Relaxed surfaces of ScFeMgO4 (R3m)

Miller indices refer to the conventional cell with roughly a = 3.3 Å, c = 25.5 Å. A slab's termination, or an adsorbate's site, needn't be the most stable one. Unless it was free, the lattice is the bulk crystal's, which may come from another functional.

A (10-11) slab (16 Fe, 16 Mg, 64 O and 16 Sc atoms), relaxed in r2SCAN+U with the first 56 atoms held:
112
Lattice="6.6261 0 0 0 16.95 0 0 0 25.1242" pbc="T T F"
O 3.311 8.074 10.3
O 6.624 8.074 10.3
O 1.659 16.549 10.3
O 4.972 16.549 10.3
Mg 3.305 6.1 10.524
Mg 6.618 6.1 10.524
Mg 1.664 14.575 10.524
Mg 4.977 14.575 10.524
O 3.291 3.713 10.799
O 6.604 3.713 10.799
O 1.679 12.188 10.799
O 4.992 12.188 10.799
Sc 3.312 0.671 11.141
Sc 6.625 0.671 11.141
Sc 1.658 9.146 11.141
Sc 4.971 9.146 11.141
O 1.647 5.751 11.526
O 4.96 5.751 11.526
O 0.01 14.226 11.526
O 3.323 14.226 11.526
Fe 1.654 3.747 11.744
Fe 4.967 3.747 11.744
Fe 0.002 12.222 11.744
Fe 3.315 12.222 11.744
O 1.651 1.792 11.975
O 4.964 1.792 11.975
O 0.006 10.267 11.975
O 3.319 10.267 11.975
O 1.659 8.398 13.149
O 4.972 8.398 13.149
O 3.311 16.873 13.149
O 6.624 16.873 13.149
Mg 1.664 6.424 13.374
Mg 4.977 6.424 13.374
Mg 3.305 14.899 13.374
Mg 6.618 14.899 13.374
O 1.679 4.037 13.649
O 4.992 4.037 13.649
O 3.291 12.512 13.649
O 6.604 12.512 13.649
Sc 1.658 0.995 13.991
Sc 4.971 0.995 13.991
Sc 3.312 9.47 13.991
Sc 6.625 9.47 13.991
O 0.01 6.075 14.376
O 3.323 6.075 14.376
O 1.647 14.55 14.376
O 4.96 14.55 14.376
Fe 0.002 4.071 14.593
Fe 3.315 4.071 14.593
Fe 1.654 12.546 14.593
Fe 4.967 12.546 14.593
O 0.006 2.116 14.825
O 3.319 2.116 14.825
O 1.651 10.591 14.825
O 4.964 10.591 14.825
O 1.656 7.711 7.602
O 4.969 7.711 7.602
O 0.001 16.186 7.602
O 3.314 16.186 7.602
O 1.658 3.572 7.834
O 4.971 3.572 7.834
Mg 1.657 5.74 7.816
Mg 4.97 5.74 7.816
O 3.312 12.047 7.834
O 6.625 12.047 7.834
Mg 0 14.215 7.816
Mg 3.313 14.215 7.816
Sc 1.657 0.185 8.365
Sc 4.97 0.185 8.365
Sc -0.001 8.66 8.365
Sc 3.312 8.66 8.365
Fe 0.003 3.402 8.742
Fe 3.316 3.402 8.742
O 0 5.486 8.711
O 3.313 5.486 8.711
Fe 1.654 11.877 8.742
Fe 4.967 11.877 8.742
O 1.656 13.961 8.711
O 4.969 13.961 8.711
O 0.002 1.464 9.127
O 3.315 1.464 9.127
O 1.654 9.939 9.127
O 4.967 9.939 9.127
O 1.658 0.327 16.105
O 4.971 0.327 16.105
O 3.312 8.802 16.105
O 6.625 8.802 16.105
Mg 3.306 6.803 16.312
Mg 6.619 6.803 16.312
Mg 1.664 15.278 16.312
Mg 4.977 15.278 16.312
O 3.287 4.081 16.505
O 6.6 4.081 16.505
O 1.683 12.556 16.505
O 4.996 12.556 16.505
Sc 3.303 1.609 16.774
Sc 6.616 1.609 16.774
Sc 1.667 10.084 16.774
Sc 4.98 10.084 16.774
O 1.647 6.163 17.231
O 4.96 6.163 17.231
O 0.01 14.638 17.231
O 3.323 14.638 17.231
Fe 1.653 4.328 17.415
Fe 4.966 4.328 17.415
Fe 0.004 12.803 17.415
Fe 3.317 12.803 17.415
O 1.643 2.465 17.791
O 4.956 2.465 17.791
O 0.014 10.94 17.791
O 3.327 10.94 17.791

A (11-20) slab (8 Fe, 8 Mg, 32 O and 8 Sc atoms), relaxed in r2SCAN+U:
56
Lattice="5.736 0 0 1.9107 8.4208 0 0 0 26.54" pbc="T T F"
O 5.619 3.575 7.337
O 2.03 5.179 7.381
Mg 1.757 3.016 7.537
Fe 5.88 5.437 7.495
O 5.85 7.338 7.506
O 1.686 1.037 7.623
Sc 1.909 8.367 7.771
Sc 2.834 0.015 9.042
O 4.76 0.981 9.141
Mg 4.78 2.999 9.053
O 2.863 3.335 9.125
Fe 2.894 5.343 9.061
O 4.817 5.344 9.148
O 2.865 7.357 9.165
O 1.943 5.311 10.735
O 1.906 0.928 10.796
Mg 1.913 2.917 10.788
O 5.737 3.38 10.753
Fe 5.749 5.415 10.782
O 5.751 7.388 10.791
Sc 1.909 8.394 10.884
Mg 4.79 2.941 12.426
O 2.872 3.379 12.442
Fe 2.865 5.385 12.425
O 2.864 7.365 12.447
Sc 4.783 8.384 12.403
O 4.783 0.947 12.458
O 4.796 5.32 12.461
O 1.915 0.947 14.082
Mg 1.922 2.941 14.114
O 5.74 3.379 14.098
O 1.928 5.32 14.079
Fe 5.733 5.385 14.115
O 5.733 7.365 14.093
Sc 1.915 8.384 14.137
O 4.774 0.928 15.743
O 2.883 7.388 15.749
Sc 4.777 8.394 15.656
Mg 4.782 2.917 15.752
O 2.869 3.38 15.786
O 4.812 5.311 15.805
Fe 2.881 5.415 15.758
O 1.892 0.98 17.398
O 5.732 3.335 17.414
O 1.95 5.344 17.392
O 5.733 7.356 17.375
Sc 5.702 0.014 17.498
Mg 1.912 2.998 17.487
Fe 5.763 5.342 17.479
Sc 4.778 8.367 18.768
O 4.554 1.037 18.916
Mg 4.625 3.016 19.003
Fe 3.012 5.437 19.045
O 2.982 7.338 19.034
O 2.751 3.575 19.202
O 4.899 5.179 19.159

A (0001) slab (8 Fe, 8 Mg, 32 O and 8 Sc atoms), relaxed in r2SCAN+U with the first 20 atoms held:
56
Lattice="5.736 0 0 0 6.6261 0 0 0 29.7989" pbc="T T F"
O 3.825 0.006 11.886
O 0.956 1.651 11.886
O 3.825 3.319 11.886
O 0.956 4.964 11.886
Fe 3.816 0.002 13.855
Fe 0.948 1.654 13.855
O 2.873 1.679 13.928
O 0.005 3.291 13.928
Fe 3.816 3.315 13.855
Fe 0.948 4.967 13.855
O 2.873 4.992 13.928
O 0.005 6.604 13.928
O 3.826 0.01 15.871
O 0.958 1.647 15.871
O 3.826 3.323 15.871
O 0.958 4.96 15.871
Mg 2.87 1.664 16.331
Mg 0.002 3.305 16.331
Mg 2.87 4.977 16.331
Mg 0.002 6.618 16.331
O 0.001 0 7.588
O 2.869 1.656 7.588
O 0.001 3.313 7.587
O 2.869 4.97 7.587
Mg 1.913 0 7.892
Mg 4.781 1.657 7.892
Mg 1.913 3.313 7.892
Mg 4.781 4.969 7.892
O 1.913 0 9.911
O 4.781 1.657 9.911
O 1.912 3.313 9.91
O 4.78 4.97 9.91
Sc 0.001 -0.001 10.829
Sc 2.869 1.657 10.829
Sc 0.002 3.311 10.829
Sc 2.87 4.971 10.829
O 2.864 1.662 18.34
O 0.008 3.317 18.341
O 2.876 4.966 18.341
O 5.732 6.62 18.34
Sc 3.804 0.024 19.291
Sc 0.936 1.633 19.291
Sc 3.845 3.295 19.252
Sc 0.977 4.988 19.252
O 4.774 1.669 20.318
O 1.906 6.613 20.318
O 1.919 3.312 20.351
O 4.787 4.97 20.351
Fe 1.925 3.297 22.242
Fe 4.793 4.985 22.242
Fe 4.827 1.693 22.318
Fe 1.959 6.589 22.318
O 3.817 3.365 22.65
O 0.949 4.918 22.65
O 1.054 1.703 22.687
O 3.922 6.58 22.687

A (10-14) slab (8 Fe, 8 Mg, 32 O and 8 Sc atoms), relaxed in r2SCAN+U with the first 24 atoms held:
56
Lattice="6.6261 0 0 0 9.2489 0 0 0 25.4086" pbc="T T F"
Fe 1.654 1.002 10.949
Fe 4.967 1.002 10.949
O 1.659 5.86 10.854
O 4.972 5.86 10.854
Sc 3.312 7.139 11.324
Sc 6.625 7.139 11.324
Mg 1.664 4.051 11.676
Mg 4.977 4.051 11.676
O 1.651 8.462 11.772
O 4.964 8.462 11.772
O 1.679 1.865 12.672
O 4.992 1.865 12.672
O 0.01 4.028 12.736
O 3.323 4.028 12.736
O 3.311 7.046 13.465
O 6.624 7.046 13.465
Fe 0.002 2.188 13.561
Fe 3.315 2.188 13.561
Sc 1.658 8.325 13.935
Sc 4.971 8.325 13.935
Mg 3.305 5.237 14.287
Mg 6.618 5.237 14.287
O 0.006 0.399 14.383
O 3.319 0.399 14.383
O 1.659 0.09 7.645
O 4.973 0.09 7.645
Fe 0.006 8.931 8.316
Fe 3.319 8.931 8.316
O 3.309 4.639 8.385
O 6.622 4.639 8.385
Sc 1.653 5.735 8.854
Sc 4.967 5.735 8.854
O 0.001 7.204 9.093
O 3.314 7.204 9.093
Mg 3.303 2.858 9.164
Mg 6.616 2.858 9.164
O 3.297 0.802 9.944
O 6.61 0.802 9.944
O 1.646 2.883 10.118
O 4.959 2.883 10.118
O 1.643 5.15 15.189
O 4.956 5.15 15.189
O 0.21 2.879 15.319
O 3.523 2.878 15.319
O 1.482 8.188 16.107
O 4.795 8.189 16.107
Sc 0.273 0.713 16.387
Sc 3.586 0.714 16.387
Fe 2.142 3.628 16.421
Fe 5.456 3.629 16.421
Mg 1.37 6.243 16.811
Mg 4.682 6.243 16.811
O 1.906 1.701 17.051
O 5.219 1.702 17.052
O 3.003 5.102 17.334
O 6.316 5.103 17.334
